Relaxed structures: Fd-3m Si(110) on P63/mmc YSF(0001)

4 cells of Si(110) on 6 of YSF(0001), with [1-10] along [1-210]; the film is strained by +4.9% and −3.7% in the plane and +0.5% along its normal. The learned potential PET-MAD placed the film on the substrate, for up to three pairs of terminations. DFT then relaxed up to 6 Å on each side of the interface, with the rest of the substrate held and the rest of the film rigid, and the same atoms of each slab alone.

The interface (F36H8S36Si96Y36), relaxed in r2SCAN+rVV10:
212
Lattice="2.0133 3.4872 0 -18.1198 10.4615 0 0 0 64" pbc="T T F"
F -0.243 0.143 7.033
F -4.237 2.468 6.962
F -6.283 3.63 7.033
F -10.277 5.955 6.962
F -12.323 7.117 7.033
F -16.317 9.443 6.962
Y -4.265 4.778 7.336
Y -10.305 8.265 7.336
Y -16.345 11.752 7.336
S -4.038 4.656 9.846
S -10.078 8.143 9.846
S -16.118 11.631 9.846
S 0.027 4.632 9.905
S -6.013 8.119 9.905
S -12.053 11.606 9.905
Y -1.958 3.451 11.279
Y -7.998 6.939 11.279
Y -14.038 10.426 11.279
Y 1.96 3.517 11.362
Y -4.08 7.004 11.362
Y -10.12 10.492 11.362
S -4.027 2.325 12.764
S 0 2.325 12.764
S -10.067 5.812 12.764
S -6.04 5.812 12.764
S -16.107 9.299 12.764
S -12.08 9.299 12.764
F 0 0 15.499
F -2.013 1.162 15.499
Y -4.027 2.325 15.499
Y 0 2.325 15.499
F -6.04 3.487 15.499
F -2.013 3.487 15.499
F -8.053 4.65 15.499
F -4.027 4.65 15.499
Y -10.067 5.812 15.499
Y -6.04 5.812 15.499
F -12.08 6.974 15.499
F -8.053 6.974 15.499
F -14.093 8.137 15.499
F -10.067 8.137 15.499
Y -16.107 9.299 15.499
Y -12.08 9.299 15.499
F -14.093 10.462 15.499
F -16.106 11.624 15.499
S -4.027 2.325 18.234
S 0 2.325 18.234
S -10.067 5.812 18.234
S -6.04 5.812 18.234
S -16.107 9.299 18.234
S -12.08 9.299 18.234
Y 0 0 19.676
Y -6.04 3.487 19.676
Y -2.013 3.487 19.676
Y -12.08 6.974 19.676
Y -8.053 6.974 19.676
Y -14.093 10.462 19.676
S -2.013 1.162 21.119
S -8.053 4.65 21.119
S -4.027 4.65 21.119
S -14.093 8.137 21.119
S -10.067 8.137 21.119
S -16.106 11.624 21.119
F 0 0 23.853
Y -2.013 1.162 23.853
F -4.027 2.325 23.853
F 0 2.325 23.853
F -6.04 3.487 23.853
F -2.013 3.487 23.853
Y -8.053 4.65 23.853
Y -4.027 4.65 23.853
F -10.067 5.812 23.853
F -6.04 5.812 23.853
F -12.08 6.974 23.853
F -8.053 6.974 23.853
Y -14.093 8.137 23.853
Y -10.067 8.137 23.853
F -16.107 9.299 23.853
F -12.08 9.299 23.853
F -14.093 10.462 23.853
Y -16.106 11.624 23.853
S -14.066 8.124 26.529
S -4.022 4.643 26.631
S 0.078 4.604 26.589
S -10.017 8.105 26.576
S -5.998 8.105 26.617
S -16.19 11.675 26.621
Y -2.006 3.482 27.884
Y -10.007 10.425 27.945
Y -14.117 10.478 27.869
Y -7.958 6.91 28.121
Y -4.049 6.981 28.215
Y -18.1 10.453 28.174
S -12.151 9.343 29.398
S -15.998 9.241 29.459
S -8.097 9.312 29.462
S -0.034 2.347 29.555
S -6.015 5.792 29.554
S -1.84 5.711 29.65
Y -14.156 8.187 31.22
Y -1.675 3.306 31.471
F -12.318 7.127 31.669
F -13.649 10.22 31.818
F -2.093 1.222 31.922
F -8.887 7.428 31.886
Y -8.519 9.536 32.177
F -4.95 2.882 33.301
F -14.008 8.111 33.485
Si -2.004 3.503 34.448
Si -10.882 8.64 34.413
Si -8.815 5.103 34.458
Si -15.49 11.294 34.516
Si -4.117 2.398 34.638
Si -13.015 7.545 34.747
Si -6.868 6.303 35.049
Si -17.407 10.075 35.136
Si -0.854 0.517 36.531
Si -0.933 2.888 36.451
Si -5.297 3.078 36.538
Si -9.948 8.094 36.498
Si -14.377 10.653 36.498
Si -5.379 5.449 36.579
Si -9.836 5.705 36.554
Si -14.279 8.272 36.576
Si -2.014 3.511 38.449
Si -17.71 10.249 38.436
Si -15.567 11.338 38.428
Si -4.131 2.408 38.471
Si -8.672 5.03 38.468
Si -6.568 6.141 38.502
Si -13.154 7.62 38.506
Si -11.049 8.729 38.477
Si -0.748 0.458 40.402
Si -0.847 2.84 40.403
Si -5.278 3.073 40.402
Si -5.377 5.455 40.403
Si -9.808 5.689 40.402
Si -9.907 8.07 40.403
Si -14.338 8.304 40.402
Si -14.437 10.686 40.403
Si -4.119 2.404 42.334
Si -2.007 3.509 42.333
Si -8.649 5.019 42.334
Si -6.537 6.125 42.333
Si -13.179 7.635 42.334
Si -11.067 8.74 42.333
Si -17.709 10.25 42.334
Si -15.597 11.355 42.333
Si -0.748 0.458 44.263
Si -0.847 2.84 44.264
Si -5.278 3.073 44.263
Si -5.377 5.455 44.264
Si -9.808 5.689 44.263
Si -9.907 8.07 44.264
Si -14.338 8.304 44.263
Si -14.437 10.686 44.264
Si -4.119 2.404 46.194
Si -2.007 3.509 46.193
Si -8.649 5.019 46.194
Si -6.537 6.125 46.193
Si -13.179 7.635 46.194
Si -11.067 8.74 46.193
Si -17.709 10.25 46.194
Si -15.597 11.355 46.193
Si -0.748 0.458 48.123
Si -0.847 2.84 48.124
Si -5.278 3.073 48.123
Si -5.377 5.455 48.124
Si -9.808 5.689 48.123
Si -9.907 8.07 48.124
Si -14.338 8.304 48.123
Si -14.437 10.686 48.124
Si -4.119 2.404 50.055
Si -2.007 3.509 50.054
Si -8.649 5.019 50.055
Si -6.537 6.125 50.054
Si -13.179 7.635 50.055
Si -11.067 8.74 50.054
Si -17.709 10.25 50.055
Si -15.597 11.355 50.054
Si -0.75 0.46 51.977
Si -0.846 2.839 51.976
Si -5.28 3.076 51.977
Si -5.376 5.455 51.976
Si -9.81 5.691 51.977
Si -9.906 8.07 51.976
Si -14.34 8.306 51.977
Si -14.436 10.685 51.976
Si -4.119 2.408 53.901
Si -2.006 3.512 53.899
Si -8.649 5.023 53.901
Si -6.536 6.127 53.899
Si -13.179 7.638 53.901
Si -11.066 8.742 53.899
Si -17.709 10.254 53.901
Si -15.595 11.358 53.899
Si -0.755 0.467 55.818
Si -0.843 2.842 55.818
Si -5.285 3.082 55.818
Si -5.373 5.457 55.818
Si -9.815 5.698 55.818
Si -9.903 8.073 55.818
Si -14.345 8.313 55.818
Si -14.433 10.688 55.818
H -4.508 2.636 57.014
H -1.622 3.292 57.01
H -9.038 5.251 57.014
H -6.152 5.908 57.01
H -13.568 7.867 57.014
H -10.682 8.523 57.01
H -18.098 10.482 57.014
H -15.212 11.138 57.01

The strained slab of Fd-3m Si(110) alone (H8Si96), relaxed in r2SCAN+rVV10:
104
Lattice="2.0133 3.4872 0 -18.1198 10.4615 0 0 0 35.84" pbc="T T F"
Si -8.797 5.132 6.65
Si -1.855 3.383 6.662
Si -13.497 8.612 6.715
Si -15.258 10.363 6.718
Si -3.755 2.171 7.324
Si -6.895 6.342 7.313
Si -11.516 9.708 7.303
Si -15.228 12.756 7.302
Si -0.742 2.606 8.595
Si 1.391 3.669 8.595
Si -9.895 5.909 8.593
Si -10.015 8.334 8.596
Si -5.296 3.076 8.761
Si -5.358 5.443 8.761
Si -14.501 11.034 8.788
Si -12.242 11.432 8.786
Si -1.906 3.379 10.573
Si -8.736 5.136 10.573
Si -2.046 5.801 10.649
Si -6.584 6.202 10.654
Si -13.086 7.685 10.75
Si -10.994 8.807 10.683
Si -15.75 13.659 10.683
Si -15.671 11.293 10.751
Si -0.74 0.453 12.6
Si -0.839 2.835 12.601
Si -5.27 3.068 12.6
Si -5.369 5.45 12.601
Si -9.8 5.684 12.6
Si -9.899 8.065 12.601
Si -14.33 8.299 12.6
Si -14.429 10.681 12.601
Si -4.11 2.399 14.532
Si -1.998 3.504 14.531
Si -8.64 5.014 14.532
Si -6.528 6.119 14.531
Si -13.17 7.63 14.532
Si -11.058 8.735 14.531
Si -17.7 10.245 14.532
Si -15.588 11.35 14.531
Si -0.74 0.453 16.461
Si -0.839 2.835 16.462
Si -5.27 3.068 16.461
Si -5.369 5.45 16.462
Si -9.8 5.684 16.461
Si -9.899 8.065 16.462
Si -14.33 8.299 16.461
Si -14.429 10.681 16.462
Si -4.11 2.399 18.392
Si -1.998 3.504 18.391
Si -8.64 5.014 18.392
Si -6.528 6.119 18.391
Si -13.17 7.63 18.392
Si -11.058 8.735 18.391
Si -17.7 10.245 18.392
Si -15.588 11.35 18.391
Si -0.74 0.453 20.321
Si -0.839 2.835 20.322
Si -5.27 3.068 20.321
Si -5.369 5.45 20.322
Si -9.8 5.684 20.321
Si -9.899 8.065 20.322
Si -14.33 8.299 20.321
Si -14.429 10.681 20.322
Si -4.11 2.399 22.253
Si -1.998 3.504 22.252
Si -8.64 5.014 22.253
Si -6.528 6.119 22.252
Si -13.17 7.63 22.253
Si -11.058 8.735 22.252
Si -17.7 10.245 22.253
Si -15.588 11.35 22.252
Si -0.742 0.455 24.175
Si -0.837 2.834 24.174
Si -5.272 3.071 24.175
Si -5.367 5.45 24.174
Si -9.802 5.686 24.175
Si -9.897 8.065 24.174
Si -14.332 8.301 24.175
Si -14.427 10.68 24.174
Si -4.11 2.402 26.099
Si -1.997 3.507 26.097
Si -8.64 5.018 26.099
Si -6.527 6.122 26.097
Si -13.17 7.633 26.099
Si -11.057 8.737 26.097
Si -17.7 10.249 26.099
Si -15.587 11.353 26.097
Si -0.746 0.462 28.016
Si -0.834 2.837 28.016
Si -5.276 3.077 28.016
Si -5.364 5.452 28.016
Si -9.806 5.693 28.016
Si -9.894 8.068 28.016
Si -14.336 8.308 28.016
Si -14.424 10.683 28.016
H -4.499 2.631 29.212
H -1.614 3.287 29.208
H -9.029 5.246 29.212
H -6.144 5.902 29.208
H -13.559 7.861 29.212
H -10.674 8.518 29.208
H -18.089 10.477 29.212
H -15.204 11.133 29.208
